Relaxed crystal structures

NaBi3O4I2 (Amm2), relaxed in r2SCAN:
{"group": "Amm2", "cell": {"a": 5.657, "b": 5.672, "c": 13.447}, "sites": [["Na", "2a", 0, 0, 0], ["Bi", "2a", 0, 0, 0.333], ["Bi", "2b", 0.5, 0, 0.4959], ["Bi", "2b", 0.5, 0, 0.8341], ["O", "8f", 0.259, 0.24, 0.412], ["I", "2a", 0, 0, 0.6704], ["I", "2b", 0.5, 0, 0.1592]]}

Ba2BiTaO6 (I4/m), relaxed in r2SCAN:
{"group": "I4/m", "cell": {"a": 6.03, "c": 8.67}, "sites": [["Ba", "4d", 0, 0.5, 0.25], ["Bi", "2a", 0, 0, 0], ["Ta", "2b", 0, 0, 0.5], ["O", "4e", 0, 0, 0.2697], ["O", "8h", 0.3174, 0.2242, 0]]}

Ra2BiTaO6 (R-3), relaxed in r2SCAN:
{"group": "R-3", "cell": {"a": 6.138, "c": 15.005}, "sites": [["Ra", "6c", 0, 0, 0.2501], ["Bi", "3a", 0, 0, 0], ["Ta", "3b", 0, 0, 0.5], ["O", "18f", 0.0273, 0.4945, 0.2434]]}

Ra2BiTaO6 (I4/m), relaxed in r2SCAN:
{"group": "I4/m", "cell": {"a": 6.128, "c": 8.69}, "sites": [["Ra", "4d", 0, 0.5, 0.25], ["Bi", "2a", 0, 0, 0], ["Ta", "2b", 0, 0, 0.5], ["O", "4e", 0, 0, 0.2701], ["O", "8h", 0.2874, 0.2531, 0]]}

Ra2BiNbO6 (I4/m), relaxed in r2SCAN:
{"group": "I4/m", "cell": {"a": 6.128, "c": 8.693}, "sites": [["Ra", "4d", 0, 0.5, 0.25], ["Bi", "2a", 0, 0, 0], ["Nb", "2b", 0, 0, 0.5], ["O", "4e", 0, 0, 0.2699], ["O", "8h", 0.2515, 0.2886, 0]]}
